Relaxed structures: P63/mmc Mg(0001) on C2/m Sr2Ru3O10(100)

4 cells of Mg(0001) on 1 of Sr2Ru3O10(100), with [1-100] along [010]; the film is strained by +4.1% and +1.6% in the plane and −1.3% along its normal. The learned potential PET-MAD placed the film on the substrate, for up to three pairs of terminations. DFT then relaxed up to 6 Å on each side of the interface, with the rest of the substrate held and the rest of the film rigid, and the same atoms of each slab alone.

The interface (20 Mg, 30 O, 9 Ru and 6 Sr atoms), relaxed in r2SCAN+rVV10:
65
Lattice="5.5284 0 0 0 6.5412 0 0 0 40.32" pbc="T T F"
O 0.013 2.201 6.747
Sr 2.772 2.149 6.878
O 0.008 6.142 6.997
O 2.771 6.132 7.189
O 1.377 3.977 8.213
O 4.169 3.977 8.214
Ru 1.256 5.96 8.429
Ru 4.289 5.96 8.427
Ru 0.007 2.687 8.467
O 1.421 1.33 8.748
O 4.125 1.329 8.744
O 2.772 5.72 9.581
O 0.009 5.767 9.905
O 0.011 2.801 10.275
Sr 2.77 3.208 10.314
Sr 0 0.801 11.916
O 2.764 1.257 11.926
O 2.764 4.651 12.309
O 0 4.701 12.576
O 1.392 2.652 13.683
O 4.136 2.652 13.683
Ru 2.764 1.327 13.776
Ru 1.498 4.597 13.776
Ru 4.03 4.597 13.776
O 1.392 0.001 13.869
O 4.136 0.001 13.869
O 0 4.493 14.976
O 2.764 4.543 15.243
O 2.764 1.396 15.626
Sr 0 1.852 15.636
Sr 2.918 5.844 17.201
O 5.525 6.455 17.174
O 0.2 3.198 17.858
O 2.988 3.32 17.957
Ru 0.193 0.014 18.935
Ru 1.562 3.234 19.26
Ru 4.389 3.252 19.284
O 1.567 1.285 19.509
O 4.365 5.232 19.53
O 1.564 5.25 19.491
O 4.441 1.309 19.639
Sr 2.968 0.007 20.985
Mg 0.225 4.696 21.107
Mg 0.214 1.836 21.264
O 1.579 3.264 21.43
O 4.401 3.29 21.473
O 0.296 6.506 21.865
Mg 2.972 3.38 22.748
Mg 0.448 6.187 23.717
Mg 2.908 5.589 25.521
Mg 2.804 2.295 25.7
Mg 0.073 3.962 25.751
Mg 0.014 0.862 26.12
Mg 1.914 0.772 28.389
Mg 4.678 2.408 28.389
Mg 1.914 4.043 28.389
Mg 4.678 5.678 28.389
Mg 0.05 0.766 30.968
Mg 2.815 2.401 30.968
Mg 0.05 4.036 30.968
Mg 2.815 5.671 30.968
Mg 1.915 0.771 33.55
Mg 4.679 2.406 33.55
Mg 1.915 4.042 33.55
Mg 4.679 5.677 33.55

The slab of C2/m Sr2Ru3O10(100) alone (30 O, 9 Ru and 6 Sr atoms), relaxed in r2SCAN+rVV10:
45
Lattice="5.5284 0 0 0 6.5412 0 0 0 28" pbc="T T F"
O 0.013 2.201 6.973
Sr 2.772 2.149 7.105
O 0.008 6.142 7.223
O 2.771 6.132 7.415
O 1.377 3.977 8.44
O 4.169 3.977 8.44
Ru 0.007 2.687 8.694
Ru 1.256 5.96 8.655
Ru 4.289 5.96 8.654
O 1.421 1.33 8.975
O 4.125 1.329 8.971
O 2.772 5.72 9.808
O 0.009 5.767 10.132
O 0.011 2.801 10.502
Sr 2.77 3.208 10.54
Sr 0 0.801 12.143
O 2.764 1.257 12.152
O 2.764 4.651 12.535
O 0 4.701 12.802
O 1.392 2.652 13.909
O 4.136 2.652 13.909
Ru 2.764 1.327 14.002
Ru 1.498 4.597 14.002
Ru 4.03 4.597 14.002
O 1.392 0.001 14.095
O 4.136 0.001 14.095
O 0 4.493 15.202
O 2.764 4.543 15.469
O 2.764 1.396 15.852
Sr 0 1.852 15.862
Sr 2.758 6.003 17.463
O 5.522 6.408 17.466
O 5.521 3.403 17.876
O 2.757 3.447 18.184
O 1.407 1.314 19.038
O 4.107 1.313 19.042
Ru 1.241 3.238 19.348
Ru 4.271 3.237 19.348
Ru 5.521 6.51 19.288
O 1.376 5.217 19.509
O 4.139 5.217 19.511
O 2.756 3.056 20.572
O 5.521 3.071 20.777
Sr 2.754 0.486 20.881
O 5.526 0.406 21.029

The strained slab of P63/mmc Mg(0001) alone (20 Mg atoms), relaxed in r2SCAN+rVV10:
20
Lattice="5.5284 0 0 0 6.5412 0 0 0 24" pbc="T T F"
Mg 1.972 0.805 6.857
Mg 4.735 2.438 6.854
Mg 1.97 4.073 6.857
Mg 4.736 5.709 6.859
Mg 0.09 0.8 9.431
Mg 2.856 2.435 9.429
Mg 0.088 4.068 9.43
Mg 2.85 5.707 9.43
Mg 1.975 0.802 11.985
Mg 4.739 2.438 11.985
Mg 1.975 4.073 11.985
Mg 4.739 5.708 11.985
Mg 0.111 0.796 14.565
Mg 2.875 2.431 14.565
Mg 0.111 4.066 14.565
Mg 2.875 5.702 14.565
Mg 1.976 0.801 17.146
Mg 4.74 2.437 17.146
Mg 1.976 4.072 17.146
Mg 4.74 5.707 17.146
